Relaxed structures: Im-3m Li(111) on P63/mmc Zr2InN(0001)

4 cells of Li(111) on 9 of Zr2InN(0001), with [1-10] along [11-20]; the film is strained by +0.3% and +0.3% in the plane and +0.0% along its normal. The learned potential PET-MAD placed the film on the substrate, for up to three pairs of terminations. DFT then relaxed up to 6 Å on each side of the interface, with the rest of the substrate held and the rest of the film rigid, and the same atoms of each slab alone.

The interface (In18Li48N18Zr36), relaxed in r2SCAN+rVV10:
120
Lattice="9.8561 0 0 -4.9281 8.5357 0 0 0 38.4" pbc="T T F"
Zr 0.009 1.895 6.867
Zr 3.295 1.895 6.867
Zr 6.58 1.895 6.867
Zr -1.633 4.74 6.867
Zr 1.652 4.74 6.867
Zr 4.937 4.74 6.867
Zr -3.276 7.585 6.867
Zr 0.009 7.585 6.867
Zr 3.295 7.585 6.867
N 0.006 -0.001 8.164
N 3.291 -0.001 8.164
N 6.577 -0.001 8.164
N -1.637 2.844 8.164
N 1.649 2.844 8.164
N 4.934 2.844 8.164
N -3.28 5.69 8.164
N 0.006 5.69 8.164
N 3.291 5.69 8.164
Zr 1.647 0.948 9.354
Zr 4.933 0.948 9.354
Zr 8.218 0.948 9.354
Zr 0.004 3.793 9.354
Zr 3.29 3.793 9.354
Zr 6.575 3.793 9.354
Zr -1.638 6.638 9.354
Zr 1.647 6.638 9.354
Zr 4.933 6.638 9.354
In 0 1.897 11.82
In 3.285 1.897 11.82
In 6.571 1.897 11.82
In -1.643 4.742 11.82
In 1.643 4.742 11.82
In 4.928 4.742 11.82
In -3.285 7.587 11.82
In 0 7.587 11.82
In 3.285 7.587 11.82
Zr 1.643 0.948 14.289
Zr 4.928 0.948 14.289
Zr 8.213 0.948 14.289
Zr 0 3.794 14.289
Zr 3.285 3.794 14.289
Zr 6.571 3.794 14.289
Zr -1.643 6.639 14.289
Zr 1.643 6.639 14.289
Zr 4.928 6.639 14.289
N 3.288 0.003 15.547
N 6.572 0.001 15.54
N 9.853 0.004 15.546
N 1.644 2.845 15.546
N 4.924 2.843 15.547
N 8.214 2.841 15.545
N -3.284 5.691 15.546
N 0.004 5.691 15.546
N 3.28 5.691 15.546
Zr 0.002 1.9 16.803
Zr 3.282 1.898 16.808
Zr 6.568 1.893 16.791
Zr -1.634 4.736 16.791
Zr 1.641 4.74 16.804
Zr 4.919 4.741 16.792
Zr -3.288 7.598 16.792
Zr 0.005 7.591 16.791
Zr 3.278 7.592 16.789
In 6.571 3.818 19.224
In -1.654 6.623 19.214
In 4.947 6.635 19.222
In 1.637 0.98 19.343
In 4.886 0.967 19.316
In 8.239 0.971 19.298
In 0.029 3.777 19.331
In 3.269 3.78 19.328
In 1.651 6.598 19.311
Li 6.58 0.007 21.208
Li -1.634 4.742 21.283
Li 4.923 4.758 21.289
Li -3.248 7.565 21.283
Li 1.668 2.885 21.544
Li 6.552 2.454 21.597
Li -0.447 7.295 21.567
Li 3.808 7.381 21.584
Li 3.845 1.541 21.913
Li -0.552 1.627 21.867
Li 1.705 5.437 21.948
Li -3.275 5.678 23.259
Li 1.622 0.229 23.763
Li 3.946 4.12 23.786
Li -0.603 4.175 23.773
Li 6.587 0.005 23.867
Li 6.603 2.957 24.54
Li 4.211 7.025 24.51
Li -0.913 7.08 24.505
Li 1.668 2.845 24.712
Li 9.009 1.377 25.444
Li 4.183 1.388 25.465
Li 1.661 5.755 25.463
Li -3.258 5.7 25.933
Li -0.785 4.264 26.747
Li 4.143 4.264 26.747
Li -3.249 8.532 26.747
Li 1.679 8.532 26.747
Li 1.685 2.844 27.619
Li 6.613 2.844 27.619
Li -0.779 7.112 27.619
Li 4.149 7.112 27.619
Li -0.778 1.425 28.748
Li 4.15 1.425 28.748
Li -3.242 5.693 28.748
Li 1.686 5.693 28.748
Li 1.685 0.002 29.778
Li 6.613 0.002 29.778
Li -0.78 4.27 29.778
Li 4.149 4.27 29.778
Li 1.687 2.854 30.433
Li 6.615 2.854 30.433
Li -0.777 7.122 30.433
Li 4.151 7.122 30.433
Li -0.776 1.432 31.765
Li 4.152 1.432 31.765
Li -3.24 5.7 31.765
Li 1.688 5.7 31.765

The strained slab of Im-3m Li(111) alone (Li48), relaxed in r2SCAN+rVV10:
48
Lattice="9.8561 0 0 -4.9281 8.5357 0 0 0 25.6" pbc="T T F"
Li 1.651 0.01 7.223
Li 6.579 0.01 7.223
Li -0.814 4.278 7.223
Li 4.114 4.278 7.223
Li 1.655 2.854 8.451
Li 6.583 2.854 8.451
Li -0.809 7.122 8.451
Li 4.119 7.122 8.451
Li -0.807 1.431 9.148
Li 4.121 1.431 9.148
Li -3.271 5.699 9.148
Li 1.657 5.699 9.148
Li 1.657 0.01 10.253
Li 6.585 0.01 10.253
Li -0.807 4.278 10.253
Li 4.121 4.278 10.253
Li 1.662 2.855 11.319
Li 6.59 2.855 11.319
Li -0.803 7.123 11.319
Li 4.125 7.123 11.319
Li -0.801 1.435 12.235
Li 4.127 1.435 12.235
Li -3.265 5.703 12.235
Li 1.663 5.703 12.235
Li 1.666 0.014 13.316
Li 6.594 0.014 13.316
Li -0.798 4.282 13.316
Li 4.13 4.282 13.316
Li 1.671 2.862 14.187
Li 6.599 2.862 14.187
Li -0.793 7.13 14.187
Li 4.135 7.13 14.187
Li -0.791 1.444 15.317
Li 4.137 1.444 15.317
Li -3.255 5.711 15.317
Li 1.673 5.711 15.317
Li 1.671 0.02 16.347
Li 6.599 0.02 16.347
Li -0.793 4.288 16.347
Li 4.135 4.288 16.347
Li 1.674 2.872 17.002
Li 6.602 2.872 17.002
Li -0.791 7.14 17.002
Li 4.138 7.14 17.002
Li -0.79 1.45 18.333
Li 4.138 1.45 18.333
Li -3.254 5.718 18.333
Li 1.674 5.718 18.333

The interface (In18Li48N18Zr36), relaxed in r2SCAN+rVV10:
120
Lattice="9.8561 0 0 -4.9281 8.5357 0 0 0 38.4" pbc="T T F"
In -0.005 1.886 6.652
In 3.281 1.886 6.652
In 6.566 1.886 6.652
In -1.647 4.731 6.652
In 1.638 4.731 6.652
In 4.923 4.731 6.652
In -3.29 7.576 6.652
In -0.005 7.576 6.652
In 3.281 7.576 6.652
Zr 1.64 0.948 9.146
Zr 4.926 0.948 9.146
Zr 8.211 0.948 9.146
Zr -0.003 3.794 9.146
Zr 3.283 3.794 9.146
Zr 6.568 3.794 9.146
Zr -1.645 6.639 9.146
Zr 1.64 6.639 9.146
Zr 4.926 6.639 9.146
N 0 0 10.368
N 3.285 0 10.368
N 6.57 0 10.368
N -1.643 2.845 10.368
N 1.642 2.845 10.368
N 4.928 2.845 10.368
N -3.286 5.69 10.368
N 0 5.69 10.368
N 3.285 5.69 10.368
Zr 0 1.897 11.638
Zr 3.285 1.897 11.638
Zr 6.571 1.897 11.638
Zr -1.643 4.742 11.638
Zr 1.643 4.742 11.638
Zr 4.928 4.742 11.638
Zr -3.285 7.587 11.638
Zr 0 7.587 11.638
Zr 3.285 7.587 11.638
In 1.643 0.948 14.107
In 4.928 0.948 14.107
In 8.213 0.948 14.107
In 0 3.794 14.107
In 3.285 3.794 14.107
In 6.571 3.794 14.107
In -1.643 6.639 14.107
In 1.643 6.639 14.107
In 4.928 6.639 14.107
Zr 0 1.899 16.564
Zr 3.279 1.898 16.581
Zr 6.554 1.897 16.564
Zr 1.636 4.748 16.566
Zr 4.919 4.748 16.567
Zr -1.65 4.758 16.563
Zr -3.289 7.595 16.579
Zr -0.011 7.596 16.579
Zr 3.279 7.593 16.566
N 3.278 0.006 17.828
N 6.56 0.003 17.806
N 9.85 0.001 17.806
N 1.64 2.854 17.805
N 4.916 2.851 17.806
N 8.206 2.852 17.774
N -0.006 5.701 17.806
N 3.277 5.696 17.817
N 6.56 5.699 17.805
Zr 8.207 0.965 19.02
Zr -0.015 3.797 19.021
Zr 3.278 3.806 19.046
Zr 6.572 3.793 19.016
Zr 1.639 6.644 19.041
Zr 4.915 6.641 19.044
Zr 1.617 0.965 19.062
Zr 4.937 0.963 19.07
Zr -1.652 6.627 19.064
Li 3.263 0.005 21.419
Li 1.298 4.575 21.444
Li 5.301 4.566 21.447
Li 3.242 8.03 21.453
Li -1.638 2.862 21.586
Li 3.302 2.601 21.768
Li -3.918 7.315 21.76
Li 0.576 7.273 21.752
Li 0.652 1.617 22.047
Li 5.946 1.564 22.073
Li -1.643 5.497 22.055
Li 3.312 5.733 22.778
Li 3.385 0.102 24.049
Li 8.337 0.222 23.995
Li 0.762 4.317 24.012
Li 5.915 4.302 24.014
Li 3.354 3.022 24.609
Li -4.058 7.172 24.603
Li 0.998 7.201 24.591
Li -1.569 2.942 24.739
Li 0.951 1.509 25.572
Li 5.808 1.507 25.583
Li -1.533 5.844 25.577
Li 3.393 5.807 25.732
Li 3.402 0.113 26.857
Li 8.331 0.113 26.857
Li 0.938 4.38 26.857
Li 5.867 4.38 26.857
Li -1.52 2.961 27.729
Li 3.408 2.961 27.729
Li -3.984 7.229 27.729
Li 0.944 7.229 27.729
Li 0.945 1.542 28.858
Li 5.873 1.542 28.858
Li -1.519 5.81 28.858
Li 3.409 5.81 28.858
Li 3.408 0.119 29.888
Li 8.336 0.119 29.888
Li 0.944 4.386 29.888
Li 5.872 4.386 29.888
Li -1.518 2.971 30.543
Li 3.41 2.971 30.543
Li -3.982 7.239 30.543
Li 0.946 7.239 30.543
Li 0.947 1.549 31.874
Li 5.875 1.549 31.874
Li -1.517 5.816 31.874
Li 3.411 5.816 31.874
